Relaxed structures from a DFT study of gaseous TaMeCl3; name: trichloro(methyl)tantalum

They can include metastable forms and fragments. An ion may have rearranged or come apart. Learned potentials proposed many of the starting structures.

The neutral form of TaMeCl3 (1 C, 3 Cl, 3 H and 1 Ta atoms, doublet), relaxed in ωB97X-D3(BJ):
8
pbc="F F F"
Ta -0.005 -0.342 -0.925
C 0.064 0.396 1.064
H -0.4 -0.328 1.743
H -0.497 1.334 1.134
H 1.092 0.579 1.401
Cl 0.823 1.48 -2.026
Cl 1.01 -2.363 -0.607
Cl -2.086 -0.757 -1.784

The cation of TaMeCl3 (1 C, 3 Cl, 3 H and 1 Ta atoms, charge +1, singlet), relaxed in ωB97X-D3(BJ):
8
pbc="F F F"
Ta -0.038 0.685 -0.659
C 0.044 -0.804 0.774
H -0.715 -0.618 1.544
H 1.037 -0.815 1.242
H -0.146 -1.778 0.307
Cl 0.35 2.571 0.423
Cl -2.073 0.573 -1.509
Cl 1.54 0.186 -2.122

The anion of TaMeCl3 (1 C, 3 Cl, 3 H and 1 Ta atoms, charge -1, triplet), relaxed in ωB97X-D3(BJ):
8
pbc="F F F"
Ta -0.062 0.699 -0.702
C 0.067 -0.842 0.844
H -0.655 -0.681 1.657
H 1.069 -0.849 1.3
H -0.111 -1.851 0.444
Cl 0.364 2.754 0.451
Cl -2.253 0.701 -1.667
Cl 1.58 0.07 -2.327
